Relaxed structures: amorphous Zr48La37Hf15 oxide

A learned potential made each cell by melting and quenching, and DFT then relaxed it at 0 K.

A cell of the glass, with its volume free (Hf5La14O65Zr17), relaxed in r2SCAN+rVV10:
101
Lattice="11.3343 0 0 0 11.3343 0 0 0 11.3343" pbc="T T T"
Zr 11.261 9.138 0.232
La 0.555 3.138 0.343
O 3.737 10.991 0.577
O 1.209 10.668 0.846
O 11.153 5.672 0.921
O 8.056 4.954 1.022
O 7.318 1.29 1.07
Hf 4 3.365 1.143
Zr 9.355 6.482 1.193
La 2.346 6.687 1.172
Zr 5.349 0.419 1.453
O 9.676 8.652 1.534
O 5.424 4.832 1.594
O 3.709 8.526 1.627
La 8.702 10.812 1.695
O 2.538 4.433 1.825
O 6.456 10.091 1.773
O 9.811 1.504 2.102
O 0.846 8.479 2.138
Zr 2.574 9.992 2.408
La 7.854 3.136 2.536
O 4.733 2.116 2.555
O 0.785 2.759 2.558
O 9.691 6.668 3.186
O 4.415 10.96 3.246
Zr 10.436 8.55 3.492
O 1.902 0.403 3.604
Zr 11.196 1.32 3.55
Zr 5.212 5.577 3.609
O 3.315 6.354 3.643
O 6.512 6.994 3.564
O 10.875 10.566 3.837
O 8.516 9.365 3.864
O 9.286 3.969 3.972
La 1.506 4.447 4.053
La 6.088 9.291 4.054
O 6.532 4.227 4.344
O 2.518 8.945 4.281
Zr 3.729 1.339 4.434
O 3.414 3.305 4.809
O 9.444 1.403 4.93
La 8.335 6.006 5.01
O 0.476 2.567 5.212
Zr 3.169 7.393 5.499
O 10.593 8.216 5.531
O 5.321 1.455 5.654
Hf 9.881 3.214 5.743
O 4.924 5.98 5.74
La 1.236 10.335 5.681
O 10.577 5.226 5.772
O 1.738 6.02 5.813
La 9.026 10.604 5.876
O 6.817 10.481 5.956
O 4.736 8.689 6.065
O 2.914 0.482 6.172
La 5.591 3.542 6.45
Zr 0.101 6.755 6.758
O 8.182 3.79 6.875
O 7.548 7.165 6.879
O 1.567 8.504 7.029
O 11.293 0.276 7.247
La 1.477 2.141 7.426
Hf 5.608 7.23 7.404
La 5.078 10.889 7.402
O 10.669 3.061 7.662
O 3.552 7.14 7.789
O 3.463 3.686 8.077
O 9.246 10.014 8.161
O 10.084 6.427 8.293
O 1.328 6.353 8.491
O 5.817 1.77 8.589
O 6.023 8.743 8.648
O 3.112 0.968 8.843
Zr 9.049 3.512 8.77
O 5.569 5.678 8.783
La 8.373 8.094 8.98
Hf 2.199 8.346 8.992
Zr 10.482 0.002 9.124
Zr 3.308 5.52 9.136
O 8.913 1.521 9.304
O 3.418 9.832 9.496
Zr 4.169 2.459 9.568
O 0.8 9.98 9.596
O 0.602 1.3 9.91
O 7.351 3.674 10.004
Zr 11.275 5.998 9.991
O 10.237 4.25 10.177
Zr 7.062 1.411 10.284
O 1.72 4.863 10.43
O 3.538 7.156 10.377
Hf 2.227 0.035 10.476
O 6.352 10.956 10.459
O 4.368 4.365 10.634
O 9.885 7.42 10.729
O 1.096 7.725 10.681
Zr 6.376 5.2 10.945
O 6.962 7.079 10.95
O 9.836 10.495 10.939
La 5.188 8.894 10.993
O 2.764 2.147 11.246
O 5.311 2.081 11.274

A cell of the glass, with its volume free (Hf6La12O64Zr17), relaxed in r2SCAN+rVV10:
99
Lattice="11.1152 0 0 0 11.1152 0 0 0 11.1152" pbc="T T T"
O 0.784 6.29 0.137
O 1.564 3.497 0.267
O 4.611 0.723 0.622
O 8.795 2.289 0.649
Hf 7.757 5.101 0.567
O 7.128 10.931 0.602
O 3.782 6.339 0.666
O 4.441 9.078 0.666
La 2.287 8.155 0.824
La 8.816 9.196 0.78
O 1.884 10.838 0.907
O 7.844 7.02 0.982
Zr 5.757 7.421 0.968
Zr 2.751 1.734 1.192
O 4.289 3.329 1.23
La 6.459 2.142 1.451
O 5.865 5.383 1.634
Zr 1.198 4.994 1.716
Zr 9.972 2.443 2.214
O 8.399 4.263 2.218
O 0.805 1.847 2.37
O 10.33 8.739 2.583
O 9.575 0.404 2.659
O 1.656 6.764 2.708
O 6.011 8.304 2.692
La 4.908 10.375 2.692
O 10.805 4.361 2.813
O 2.527 4.086 2.904
La 0.768 10.625 2.901
O 3.326 1.146 3.036
Hf 4.47 4.606 3.098
O 6.507 0.868 3.535
O 6.068 3.486 3.564
O 2.974 9.253 3.634
O 8.164 6.695 4.038
O 9.113 2.553 4.061
Zr 9.053 4.87 4.078
O 4.194 6.353 4.129
Zr 8.334 0.352 4.209
Zr 9.717 8.102 4.36
O 8.129 9.517 4.419
Hf 2.344 7.361 4.492
La 1.88 2.652 4.785
O 10.445 6.228 4.914
O 0.73 8.756 4.944
O 4 3.641 4.983
La 6.18 7.577 4.963
O 1.584 0.278 5.065
O 5.32 9.736 5.191
Zr 5.715 2.409 5.254
Zr 3.352 10.254 5.546
O 10.011 0.613 5.751
O 8.18 4.245 5.817
O 1.883 5.838 5.822
O 7.479 1.376 5.918
O 10.925 3.711 5.94
O 4.459 0.916 6.05
Hf 9.302 2.529 6.219
O 3.299 8.225 6.164
O 9.783 8.95 6.273
Zr 0.241 10.316 6.385
Hf 0.071 5.628 6.707
O 5.62 3.262 7.115
La 3.795 4.992 7.053
O 5.797 6.17 7.134
La 6.622 10.564 7.14
O 2.244 10.301 7.294
O 2.284 2.826 7.365
O 7.227 8.285 7.433
O 9.484 6.332 7.794
O 0.762 7.246 8.008
O 8.75 2.777 8.075
La 7.513 4.72 8.13
Zr 2.441 8.339 8.136
Zr 9.253 8.622 8.183
La 4.173 1.694 8.333
O 10.947 10.059 8.328
O 0.475 4.72 8.579
O 4.821 9.513 8.572
O 3.722 6.926 8.726
Zr 5.685 7.615 8.692
O 8.294 10.262 8.755
O 6.144 0.758 9.142
O 0.041 1.629 9.23
Zr 1.425 3.068 9.272
O 3.62 3.907 9.336
Hf 10.655 6.215 9.693
La 8.818 1.176 9.782
O 1.938 9.153 9.89
O 2.49 1.331 10.028
O 9.797 7.995 10.037
Zr 0.916 10.959 10.032
O 6.097 6.074 10.063
O 9.15 5.053 10.251
O 6.543 8.579 10.417
Zr 5.583 10.431 10.506
O 6.517 3.69 10.688
Zr 4.646 4.703 10.855
O 10.377 10.785 11.061

A cell of the glass, with its volume free (Hf5La14O65Zr17), relaxed in r2SCAN+rVV10:
101
Lattice="11.2647 0 0 0 11.2647 0 0 0 11.2647" pbc="T T T"
Zr 4.183 6.444 0.205
O 4.979 1.056 0.316
O 7.801 7.757 0.334
O 8.397 0.1 0.769
O 4.543 4.541 0.983
La 0.082 2.862 1.193
O 2.374 2.977 1.379
O 1.194 8.742 1.486
O 4.947 7.874 1.596
La 3.867 10.28 1.641
O 6.285 10.188 1.707
O 9.438 4.187 1.809
La 6.788 4.049 1.931
O 2.836 6.572 1.939
Zr 6.979 8.163 2.131
La 10.723 10.139 2.192
O 10.422 6.706 2.272
O 10.124 1.213 2.441
Zr 3.02 4.531 2.51
O 0.994 4.968 2.768
O 6.327 1.908 2.882
O 7.368 6.25 2.852
Zr 1.026 7.165 2.887
O 8.612 9.022 3.023
La 7.809 0.222 3.21
O 1.137 0.238 3.253
O 4.861 5.612 3.381
O 4.051 0.45 3.461
Zr 10.177 5.012 3.547
Zr 4.085 7.448 3.694
O 2.969 9.207 3.665
O 5.857 8.584 3.984
O 3.291 3.424 4.136
O 0.084 8.533 4.169
Zr 4.809 2.11 4.331
O 11.121 3.258 4.255
Hf 10.807 1.269 4.402
O 6.145 3.825 4.513
O 9.938 10.686 4.46
O 2.335 6.639 4.557
Zr 6.541 5.825 4.742
Zr 2.525 11.051 4.735
O 8.586 4.73 4.809
Hf 9.416 8.816 4.927
O 8.787 1.672 5.018
O 10.974 5.987 5.229
O 7.898 7.406 5.534
O 7.826 9.973 5.63
O 5.028 6.965 5.68
O 0.894 0.654 5.751
O 3.524 1.331 5.835
Zr 7.672 3.167 5.786
La 1.484 4.207 5.828
Hf 6.252 8.727 6.025
O 6.078 1.797 6.1
La 1.357 7.969 6.29
O 2.658 9.892 6.462
O 6.949 5.025 6.772
O 10.218 8.44 6.874
La 9.281 5.998 7.056
O 5.617 10.36 7.057
O 3.512 3.825 7.176
La 7.792 0.249 7.334
O 0.334 2.785 7.333
Hf 4.51 2.158 7.438
O 8.329 2.577 7.587
O 0.498 5.377 7.945
O 2.781 7.035 7.92
O 6.098 7.922 7.911
La 1.195 0.621 8.009
La 4.86 5.703 7.982
O 10.078 11.193 8.387
La 3.923 9.651 8.542
O 3.576 0.965 8.678
O 0.997 9.476 8.66
O 5.658 3.21 8.852
Zr 10.159 9.008 8.853
O 9.229 4.62 9.023
O 8.795 7.382 8.999
Zr 11.066 3.581 9.077
Zr 7.677 3.243 9.456
Zr 1.589 6.218 9.465
O 8.285 9.878 9.523
O 7.452 1.147 9.721
Hf 7.029 8.146 9.716
O 1.118 2.233 9.983
O 3.215 5.126 9.999
O 11.246 7.569 10.061
O 5.654 6.653 10.151
O 5.653 9.636 10.204
Zr 9.422 0.424 10.331
O 9.719 2.422 10.356
O 2.757 7.67 10.56
La 3.495 2.668 10.657
O 0.352 4.858 10.654
Zr 1.333 9.166 10.766
O 2.761 10.491 10.788
O 10.812 10.291 10.926
O 7.479 4.391 11.06
Zr 6.49 11.191 11.167
La 9.47 5.97 11.262

A cell of the glass, with its volume free (Hf5La12O62Zr17), relaxed in r2SCAN+rVV10:
96
Lattice="11.0394 0 0 0 11.0394 0 0 0 11.0394" pbc="T T T"
O 2.816 3.583 0.044
O 7.708 3.614 0.155
O 3.989 6.655 0.18
O 0.077 8.719 0.331
Zr 4.825 2.957 0.442
O 5.929 9.291 0.394
Zr 4.33 10.563 0.372
O 0.754 5.295 0.553
O 5.899 1.123 0.841
La 1.514 1.512 0.931
O 2.341 10.197 0.872
La 8.516 1.488 1.115
O 6.873 6.908 1.124
O 8.784 9.633 1.084
O 5.326 4.59 1.617
Zr 7.351 5.002 1.569
O 9.361 5.576 1.656
Zr 7.092 8.859 2.005
O 10.503 0.596 2.083
O 3.979 2.281 2.25
Zr 0.158 4.849 2.414
La 4.361 6.549 2.459
La 10.91 9.251 2.516
O 4.434 10.446 2.498
O 1.08 3.037 2.632
Hf 5.57 1.071 2.915
O 6.994 2.566 2.943
O 7.214 10.751 3.041
O 9.715 3.289 3.059
O 2.097 5.459 3.166
O 5.873 7.987 3.403
O 1.774 0.752 3.498
O 7.495 5.184 3.621
O 2.18 8.494 3.643
O 8.724 8.506 3.566
O 10.921 6.546 3.727
Zr 10.891 1.607 3.887
Zr 3.044 10.343 4.149
La 2.847 3.126 4.154
Zr 8.899 6.514 4.213
Hf 8.13 3.331 4.47
O 4.377 1.207 4.582
O 10.514 10.514 4.649
Zr 1.742 6.807 4.743
O 8.951 1.468 4.754
Hf 8.412 10.508 4.759
O 3.933 6.002 4.888
O 0.66 2.786 5.369
O 9.46 4.686 5.509
O 4.353 9.577 5.485
La 5.67 7.724 5.725
O 6.786 0.199 5.781
O 7.845 6.922 5.768
O 6.723 3.232 5.905
O 1.948 10.429 5.912
O 0.286 7.811 6.121
O 1.486 5.309 6.206
Zr 5.46 1.66 6.317
O 8.731 9.436 6.429
O 3.982 3.343 6.532
Zr 0.111 9.88 6.63
Hf 10.94 4.026 6.825
O 3.01 7.43 6.823
Zr 3.758 5.354 6.863
Zr 3.594 9.733 7.403
O 10.168 0.35 7.486
O 3.998 0.629 7.475
O 5.485 5.961 7.563
La 8.918 7.278 7.743
O 5.579 8.949 7.831
Zr 1.249 7.093 7.899
O 6.336 1.692 8.14
O 1.697 9.325 8.079
La 7.356 10.663 8.065
O 0.868 2.774 8.213
O 9.372 3.285 8.191
O 10.753 5.689 8.17
La 6.928 3.968 8.311
O 2.61 5.211 8.576
La 3.122 2.489 8.675
O 10.581 8.596 8.654
Zr 10.383 1.618 9.021
O 7.871 5.903 9.357
O 7.995 8.76 9.413
O 5.016 3.731 9.625
O 3.697 9.526 9.713
O 1.706 7.318 9.842
La 5.889 7.49 9.828
O 8.778 0.471 9.924
O 0.468 0.031 9.997
Hf 1.636 9.348 10.177
La 9.812 4.79 10.297
Zr 9.612 9.622 10.289
O 3.651 1.253 10.594
Zr 2.518 5.529 10.572
O 10.459 2.563 10.893

A cell of the glass, with its volume free (Hf5La14O65Zr17), relaxed in r2SCAN+rVV10:
101
Lattice="11.1014 0 0 0 11.1014 0 0 0 11.1014" pbc="T T T"
O 5.823 9.248 0.018
Zr 8.187 0.772 0.149
O 6.123 1.289 0.066
O 6.802 6.914 0.171
O 1.006 8.301 0.235
Zr 0.546 10.411 0.349
O 1.618 1.109 0.684
O 5.913 4.019 0.82
La 10.654 6.459 0.98
O 8.013 10.048 1.28
O 0.075 4.048 1.357
O 10.113 0.764 1.499
O 1.959 6.165 1.497
O 8.447 5.137 1.662
Zr 6.493 5.709 1.747
O 2.574 10.142 1.689
O 7.888 2.119 1.849
Hf 5.822 2.232 1.81
Zr 2.805 7.953 1.768
Zr 6.28 9.155 2.011
O 4.71 7.184 2.131
O 5.445 0.1 2.22
O 3.781 2.434 2.336
Zr 9.867 2.77 2.255
O 10.624 9.281 2.3
Zr 2.376 0.966 2.636
O 7.094 7.504 2.923
Zr 9.243 10.671 2.938
O 0.845 2.208 3.202
O 10.941 6.601 3.364
La 1.243 4.764 3.468
O 2.119 8.19 3.646
O 5.99 5.184 3.744
O 4.829 9.196 3.726
O 7.427 10.203 3.849
O 9.498 1.425 3.93
O 9.843 3.972 3.897
O 6.127 2.1 4.022
O 1.35 10.817 4.073
La 8.674 6.063 4.193
Hf 0.074 8.536 4.18
Zr 5.684 0.112 4.325
Zr 5.12 7.054 4.286
O 3.686 0.489 4.442
O 3.289 5.615 4.493
O 10.091 10.283 4.794
Zr 2.924 9.66 4.857
Zr 0.187 1.213 5.041
La 4.435 3.597 5.051
O 9.583 7.839 5.151
La 8.165 2.781 5.393
O 6.675 7.481 5.569
O 1.638 2.695 5.703
O 4.06 8.082 5.829
O 1.211 8.634 5.898
O 7.906 4.923 6.164
La 8.271 9.386 6.161
O 5.835 10.413 6.262
O 10.209 2.42 6.42
O 0.32 5.618 6.554
O 7.932 0.876 6.748
O 5.01 5.334 6.653
La 2.582 6.428 6.68
O 0.628 0.339 6.869
O 4.893 2.202 6.945
O 2.91 10.172 6.91
Zr 0.53 3.719 7.224
Zr 6.832 6.23 7.176
Hf 4.668 9.24 7.484
La 2.746 1.319 7.739
O 2.508 4.23 7.736
O 8.605 7.276 7.719
Hf 0.861 9.592 7.708
O 9.975 9.678 7.92
Zr 6.367 1.045 8.018
Zr 10.32 6.362 8.328
La 9.871 1.01 8.438
O 9.874 4.439 8.446
O 0.917 7.635 8.399
O 3.561 7.802 8.493
O 6.199 8.263 8.452
O 6.88 2.827 8.738
O 4.752 10.908 8.678
O 0.743 2.41 8.809
La 4.708 4.009 8.855
O 6.363 5.661 9.087
O 7.659 0.035 9.332
O 1.481 10.437 9.513
O 3.501 2.17 9.827
La 8.257 8.783 9.856
O 0.792 5.612 10.007
Hf 2.132 7.134 9.989
O 9.401 6.734 10.15
Zr 5.203 7.362 10.111
La 8.148 4.337 10.176
O 3.742 5.81 10.173
O 9.238 2.296 10.49
O 9.893 10.498 10.49
La 1.634 3.39 10.708
La 4.085 11.026 10.922
O 3.543 8.322 10.971

A cell of the glass, with its volume free (Hf6La12O64Zr17), relaxed in r2SCAN+rVV10:
99
Lattice="11.1994 0 0 0 11.1994 0 0 0 11.1994" pbc="T T T"
La 6.306 10.987 0.305
O 8.219 1.503 0.506
La 2.433 1.931 0.515
O 3.544 4.225 0.451
O 9.819 9.781 0.592
Hf 10.747 3.572 0.97
Zr 2.168 5.506 0.99
O 6.216 5.533 1.006
O 3.383 7.119 1.12
O 9.047 7.261 1.2
O 0.024 5.689 1.263
O 10.714 1.616 1.377
O 6.157 2.916 1.491
Hf 5.397 7.299 1.522
Zr 0.253 10.697 1.454
O 4.127 10.686 1.537
O 1.122 8.847 1.616
O 1.343 3.609 2.058
O 9.151 4.179 2.061
O 6.825 8.507 2.303
Zr 8.782 9.156 2.255
O 7.613 10.92 2.393
Zr 8.893 1.257 2.575
Zr 7.137 4.157 2.643
O 1.585 0.329 2.842
Zr 9.841 6.164 2.822
O 3.593 2.255 2.955
O 10.094 10.761 3.049
Zr 3.682 0.268 3.305
O 2.912 5.45 3.266
O 4.732 7.389 3.433
O 7.639 2.448 3.642
O 7.964 5.957 3.598
O 9.8 8.081 3.647
Zr 2.367 3.612 3.835
O 0.229 5.979 4.087
La 1.79 8.001 4.09
O 5.978 4.528 4.245
O 10.218 1.751 4.29
O 3.432 9.676 4.493
O 5.262 0.212 4.631
Hf 0.526 0.427 4.644
La 6.108 9.031 4.621
Zr 4.417 5.889 4.74
O 0.365 9.727 5.018
O 2.478 0.959 5.237
O 0.939 3.642 5.29
O 9.408 4.331 5.377
La 6.043 2.402 5.461
O 3.706 3.993 5.537
O 8.166 9.513 5.546
Zr 7.707 5.612 5.628
O 6.025 6.793 5.821
Zr 9.972 8.65 5.859
Zr 11.126 5.45 6.046
O 3.206 6.935 5.955
Hf 9.872 2.522 6.149
O 9.301 6.711 6.299
O 0.574 7.46 6.254
Zr 3.779 10.685 6.282
O 8.119 1.713 6.478
O 0.211 1.172 6.584
O 6.777 4.333 6.847
O 4.48 1.323 7.014
O 5.474 9.67 7.034
La 2.231 2.806 7.114
O 2.352 9.67 7.181
O 10.754 3.794 7.607
O 10.049 9.655 7.573
O 1.457 5.474 7.697
La 8.015 10.844 7.671
Zr 2.079 7.659 7.761
La 5.072 5.397 7.989
La 0.528 10.998 8.636
O 3.844 7.533 8.748
O 9.589 1.078 8.935
O 2.476 1.355 8.93
O 6.541 6.872 8.92
Hf 4.561 1.297 9.029
O 4.426 3.423 9.026
Zr 5.619 8.733 8.951
O 6.669 1.238 9.26
Zr 0.216 4.847 9.296
O 1.218 8.731 9.328
O 10.101 6.344 9.373
O 7.24 9.695 9.565
O 4.485 10.502 9.584
Zr 8.352 2.271 9.92
O 6.978 4.001 9.936
O 9.661 3.899 10.433
La 8.044 5.951 10.405
O 1.524 6.19 10.377
O 1.002 3.536 10.669
La 10.96 7.807 10.943
O 4.642 1.703 11.044
La 3.005 9.154 11.048
O 1.364 11.081 11.021
Hf 5.342 3.637 11.094
O 5.364 8.506 11.12
